Relaxed point defects in Zn2SnO4 (P4322)

Each is one defect in a periodic cell, named by the atoms that it adds and removes. Nearby atoms may have rearranged, and its site needn't be the most stable one. Unless it was free, the lattice is the bulk crystal's, which may come from another functional.

Sn in place of one O atom (O63Sn17Zn32, charge +4), loosely relaxed in r2SCAN:
112
Lattice="6.1334 6.1334 -8.6155 6.1334 -6.1334 -8.6155 -6.1334 6.1334 -8.6155" pbc="T T T"
O 6.203 4.715 -23.645
O 4.548 6.14 -21.747
Zn 3.316 7.766 -21.656
O 7.719 3.204 -21.648
O 4.61 3.235 -21.478
Zn 6.218 4.688 -21.49
O 3.265 4.603 -19.503
O 6.095 4.592 -19.464
Sn 4.748 3.067 -19.401
O 3.193 7.696 -19.364
O 9.411 1.516 -19.314
O 3.235 1.604 -19.338
O 6.127 1.577 -19.33
Zn 4.786 6.104 -19.278
Zn 1.57 4.603 -18.344
Zn 1.549 10.693 -18.342
O 4.617 0.058 -17.295
Sn 3.145 1.443 -17.281
Sn 9.229 1.448 -17.273
O 4.588 2.941 -17.334
O 4.541 6.206 -17.266
O 1.611 0.08 -17.185
O 7.78 0.055 -17.174
Zn 6.183 1.366 -17.248
O 1.562 2.882 -17.176
O 1.545 6.192 -17.196
Sn 3.037 7.575 -17.237
O 1.554 9.076 -17.16
O 7.778 2.921 -17.145
O 10.836 0.166 -16.851
Zn 4.611 4.589 -16.161
Zn 1.739 -0.093 -15.157
O 2.937 1.577 -15.192
O 2.888 7.708 -15.176
Zn 7.511 -0.046 -15.123
O 6.263 1.551 -15.14
O 9.239 1.573 -15.13
Sn 1.524 3.117 -15.129
Sn 7.582 3.087 -15.099
O 0.058 4.496 -15.055
Zn 1.36 6.153 -15.084
O 0.032 7.74 -15.143
Sn 1.428 9.203 -15.097
O 6.203 -1.561 -15.005
O 6.2 4.544 -14.997
O 2.953 4.565 -15.031
Sn -0.897 0.906 -14.895
Zn 4.547 7.711 -14.054
Zn 4.636 1.569 -13.993
Zn -1.572 7.677 -14.011
O 1.582 -0.061 -13.064
O 1.575 3.17 -13.068
O 7.705 -2.919 -13.013
O 7.83 0.022 -12.974
O 7.85 3.04 -13.011
Sn 3.054 4.69 -12.953
O 1.551 6.054 -13.016
O 4.54 6.065 -12.972
O 4.557 -2.932 -12.86
Sn 3.096 -1.452 -12.928
Sn 9.207 -1.507 -12.942
Zn 6.142 -1.357 -12.939
O 4.578 -0.053 -12.878
Sn -3.052 4.728 -12.905
Zn 0 4.721 -12.95
Zn 6.096 4.756 -12.947
O -1.541 6.074 -12.88
O -1.603 3.192 -12.796
O 4.56 3.209 -12.839
Zn 1.53 1.538 -11.865
Zn 1.579 7.661 -11.885
Zn 7.473 1.487 -11.646
Zn 4.745 6.166 -10.978
O 3.203 -1.603 -10.861
O 6.093 -1.548 -10.861
O 3.21 4.62 -10.864
Sn 4.725 -3.049 -10.813
Zn 4.675 -0.021 -10.753
Sn 4.63 3.09 -10.761
O -2.921 4.577 -10.837
O -0.025 4.573 -10.844
O 6.028 4.591 -10.817
Zn -1.321 6.143 -10.798
O -0.094 1.541 -10.742
O 3.151 1.585 -10.694
Sn -1.405 3.103 -10.726
O 5.942 1.555 -10.628
Zn 1.573 -1.548 -9.691
Zn 1.566 4.561 -9.696
Zn 6.296 -4.756 -8.946
O 4.647 -3.266 -8.731
O 4.518 0.023 -8.665
O -1.594 2.911 -8.698
O 4.513 2.894 -8.707
O 1.527 0.038 -8.553
Zn 6.076 1.339 -8.575
Zn -0.015 1.377 -8.607
Sn 3.024 1.404 -8.623
O 1.557 2.922 -8.54
Zn 4.553 -1.586 -7.552
Zn -1.507 4.557 -7.569
Zn 4.543 4.385 -7.528
Zn 1.368 -0.003 -6.46
O 0.048 1.556 -6.52
O 2.912 1.57 -6.541
Sn 1.413 3.046 -6.476
O 2.932 -1.594 -6.362
O -3.15 4.503 -6.396
O 2.923 4.541 -6.384
O 1.542 -0.108 -4.359
Zn 1.621 1.545 -3.309
O -0.056 1.546 -2.245

Sn in place of one O atom (O63Sn17Zn32, charge +3, atomic moments summing to 0.8 μB), loosely relaxed in r2SCAN:
112
Lattice="6.1334 6.1334 -8.6155 6.1334 -6.1334 -8.6155 -6.1334 6.1334 -8.6155" pbc="T T T"
O 6.204 4.693 -23.65
Sn 5.264 6.929 -23.51
Zn 3.345 7.77 -21.707
O 7.726 3.205 -21.643
O 4.525 6.112 -21.627
O 4.611 3.222 -21.477
Sn 3.069 4.621 -21.536
Zn 6.223 4.674 -21.485
O 3.263 4.583 -19.486
O 6.101 4.591 -19.463
Sn 4.753 3.065 -19.398
O 3.196 7.707 -19.366
O 9.411 1.529 -19.32
O 3.246 1.595 -19.336
O 6.131 1.579 -19.331
Zn 4.776 6.103 -19.29
Zn 1.574 4.597 -18.338
Zn 1.552 10.704 -18.335
O 4.617 0.063 -17.306
Zn 6.185 1.364 -17.252
Sn 9.23 1.45 -17.279
Sn 3.151 1.465 -17.268
O 4.615 2.949 -17.334
O 4.54 6.199 -17.265
O 1.612 0.086 -17.175
O 7.777 0.055 -17.184
O 1.602 2.903 -17.239
O 7.777 2.928 -17.154
O 1.545 6.203 -17.212
Sn 3.041 7.574 -17.247
O 1.564 9.081 -17.163
O 10.826 0.15 -16.948
Zn 4.563 4.58 -16.141
O 3.007 1.562 -15.198
O 2.892 7.706 -15.182
Zn 1.79 -0.066 -15.146
Zn 7.518 -0.036 -15.128
O 6.258 1.55 -15.15
O 9.178 1.57 -15.15
Sn 1.41 3.06 -15.115
Sn 7.574 3.087 -15.105
Zn 1.366 6.139 -15.09
O 0.035 7.739 -15.149
Sn 1.429 9.202 -15.098
O 6.208 -1.558 -15.008
O 9.062 -1.592 -14.99
O 2.901 4.519 -15.031
O 6.187 4.543 -15.001
O 0.033 4.585 -15.032
Zn 4.64 1.566 -14.002
Zn -1.567 7.673 -14.015
Zn 4.544 7.702 -14.048
O 1.579 -0.057 -13.058
O 7.704 -2.929 -13.012
O 7.815 0.012 -12.977
O 7.851 3.042 -13.015
O 1.566 3.194 -13.004
Sn 3.043 4.677 -12.967
O 1.563 6.069 -13.01
O 4.536 6.057 -12.968
O 4.56 -2.935 -12.859
Sn 3.098 -1.449 -12.928
Zn 6.145 -1.356 -12.937
O 4.584 -0.056 -12.874
Sn -3.058 4.731 -12.904
Zn 0.005 4.745 -12.943
Zn 6.093 4.75 -12.948
O -1.555 6.084 -12.867
O -1.605 3.204 -12.8
O 4.573 3.205 -12.843
Zn 1.531 1.552 -11.858
Zn 1.584 7.661 -11.88
Zn 7.495 1.481 -11.659
Zn 4.74 6.159 -10.962
O 3.206 -1.601 -10.863
O 6.092 -1.546 -10.863
O 3.219 4.613 -10.865
Sn 4.728 -3.05 -10.805
Zn 4.682 -0.02 -10.755
Sn 4.638 3.086 -10.77
O -2.926 4.577 -10.837
O -0.033 4.583 -10.835
O 6.037 4.585 -10.82
Zn -1.332 6.148 -10.791
O -0.096 1.546 -10.73
O 3.158 1.583 -10.692
Sn -1.406 3.108 -10.733
O 5.956 1.554 -10.637
Zn 1.573 -1.547 -9.693
Zn 1.572 4.566 -9.709
Zn 6.312 -4.716 -8.932
O 4.642 -3.248 -8.72
O 4.514 0.027 -8.674
O -1.59 2.917 -8.698
O 4.515 2.89 -8.712
O 1.523 0.038 -8.551
Zn 6.08 1.334 -8.577
Zn -0.018 1.374 -8.608
Sn 3.02 1.402 -8.625
O 1.559 2.928 -8.541
Zn 4.53 4.393 -7.551
Zn -1.5 4.573 -7.58
Zn 4.556 -1.566 -7.532
Zn 1.356 -0.003 -6.459
O 0.047 1.561 -6.521
O 2.91 1.571 -6.546
Sn 1.416 3.048 -6.476
O 2.917 -1.586 -6.361
O -3.139 4.498 -6.395
O 1.536 -0.105 -4.36
Zn 1.626 1.542 -3.293
O -0.058 1.543 -2.242

Sn in place of one Zn atom (O64Sn17Zn31, charge +2), loosely relaxed in r2SCAN:
112
Lattice="6.1334 6.1334 -8.6155 6.1334 -6.1334 -8.6155 -6.1334 6.1334 -8.6155" pbc="T T T"
O 6.214 4.601 -23.658
Zn 4.527 7.689 -22.576
O 7.707 3.213 -21.629
O 4.553 3.203 -21.457
Zn 6.13 4.752 -21.537
O 4.569 6.067 -21.494
O 3.197 4.546 -19.469
Sn 4.7 3.068 -19.392
O 6.067 4.568 -19.445
Zn 4.755 6.137 -19.386
O 3.194 1.575 -19.281
O 6.073 1.563 -19.319
O 9.344 1.565 -19.3
O 3.208 7.709 -19.304
Zn 1.555 4.627 -18.346
Zn 7.665 4.597 -18.304
Zn 1.562 10.646 -18.349
O 10.728 0.089 -17.258
O 4.553 2.938 -17.312
O 4.564 6.193 -17.292
O 7.696 0.033 -17.182
O 1.537 0.094 -17.208
Sn 3.143 1.433 -17.22
Zn 6.133 1.362 -17.232
Sn 9.131 1.434 -17.247
O 7.715 2.937 -17.152
O 1.567 6.185 -17.173
Sn 3.068 7.565 -17.235
O 1.519 2.879 -17.147
O 1.577 9.062 -17.15
Zn 4.605 4.598 -16.162
O 0.066 1.563 -15.178
O 2.921 1.566 -15.168
O 9.073 1.576 -15.186
O 2.92 7.712 -15.166
Zn 7.504 -0.01 -15.064
O 6.195 1.563 -15.145
Sn 7.567 3.068 -15.072
Zn 1.377 6.149 -15.077
O 0.055 7.706 -15.137
Sn 1.432 9.2 -15.083
O 2.926 -1.564 -15.002
O 6.193 -1.57 -15.015
O 9.06 -1.577 -14.997
Zn 1.459 -0.023 -15
Sn 1.485 3.092 -15.027
O 0.079 4.545 -15.03
O 2.949 4.552 -15
O 6.201 4.568 -15.019
Zn 4.605 1.559 -13.976
Zn -1.562 7.69 -14.007
Zn 4.572 7.688 -14.034
O 7.703 -2.929 -13.003
O 1.568 -0.051 -12.962
O 7.703 -0.059 -12.974
O 1.589 3.197 -12.993
O 7.715 3.203 -13.006
O 1.571 6.068 -12.986
O 4.544 -2.936 -12.853
Sn 3.06 -1.432 -12.928
Zn 6.136 -1.367 -12.928
Sn 9.197 -1.439 -12.925
O 4.563 -0.065 -12.864
Sn -3.062 4.694 -12.924
Sn 3.073 4.7 -12.923
Zn -0.002 4.766 -12.919
Zn 6.138 4.753 -12.926
O -1.568 6.074 -12.875
O 4.566 6.081 -12.887
O -1.568 3.203 -12.847
O 4.56 3.211 -12.836
Zn 1.528 7.692 -11.875
Zn 1.561 1.555 -11.813
Zn 7.697 1.556 -11.841
O 3.187 -1.582 -10.851
O -2.927 4.557 -10.852
Sn 4.649 -3.045 -10.818
O 6.054 -1.589 -10.818
Zn 4.758 0.016 -10.772
Sn -1.429 3.063 -10.771
Sn 4.703 3.068 -10.767
O -0.058 4.565 -10.833
O 3.207 4.568 -10.849
O 6.054 4.601 -10.807
Zn -1.369 6.124 -10.784
Zn 4.674 6.11 -10.848
O 6.069 -4.572 -10.673
O -0.06 1.563 -10.713
O 3.215 1.579 -10.682
O 6.079 1.573 -10.711
Zn 1.546 4.541 -9.697
O 4.615 -3.249 -8.7
O 4.567 0.054 -8.677
O -1.579 2.92 -8.704
O 4.557 2.928 -8.701
O -1.56 6.164 -8.667
Sn 6.128 -4.709 -8.619
O 1.569 0.059 -8.557
Zn 0.001 1.372 -8.616
Sn 3.065 1.433 -8.612
Zn 6.134 1.372 -8.616
O 1.579 2.922 -8.53
Zn 4.577 -1.503 -7.5
Zn -1.544 4.539 -7.536
Zn 4.571 4.509 -7.499
Zn 1.38 0.004 -6.463
O 0.06 1.563 -6.519
O 2.927 1.576 -6.544
Sn 1.431 3.061 -6.464
O 2.935 -1.586 -6.379
O 1.567 -0.067 -4.356
Zn 1.608 1.556 -3.276
